Relaxed crystal structures

NaAgSe (P4/nmm), relaxed in r2SCAN:
{"group": "P4/nmm", "origin": 2, "cell": {"a": 4.223, "c": 7.296}, "sites": [["Na", "2c", 0.25, 0.25, 0.3425], ["Ag", "2a", 0.75, 0.25, 0], ["Se", "2c", 0.25, 0.25, 0.7486]]}

NaLiTe (P4/nmm), relaxed in r2SCAN:
{"group": "P4/nmm", "origin": 2, "cell": {"a": 4.523, "c": 7.337}, "sites": [["Na", "2c", 0.25, 0.25, 0.3454], ["Li", "2a", 0.75, 0.25, 0], ["Te", "2c", 0.25, 0.25, 0.7739]]}

NaHgAs (P4/nmm), relaxed in r2SCAN:
{"group": "P4/nmm", "origin": 2, "cell": {"a": 4.457, "c": 7.226}, "sites": [["Na", "2c", 0.25, 0.25, 0.3422], ["Hg", "2a", 0.75, 0.25, 0], ["As", "2c", 0.25, 0.25, 0.7582]]}

NaYSn (P4/nmm), relaxed in r2SCAN:
{"group": "P4/nmm", "origin": 2, "cell": {"a": 4.447, "c": 8.522}, "sites": [["Y", "2c", 0.25, 0.25, 0.3605], ["Na", "2a", 0.75, 0.25, 0], ["Sn", "2c", 0.25, 0.25, 0.7231]]}
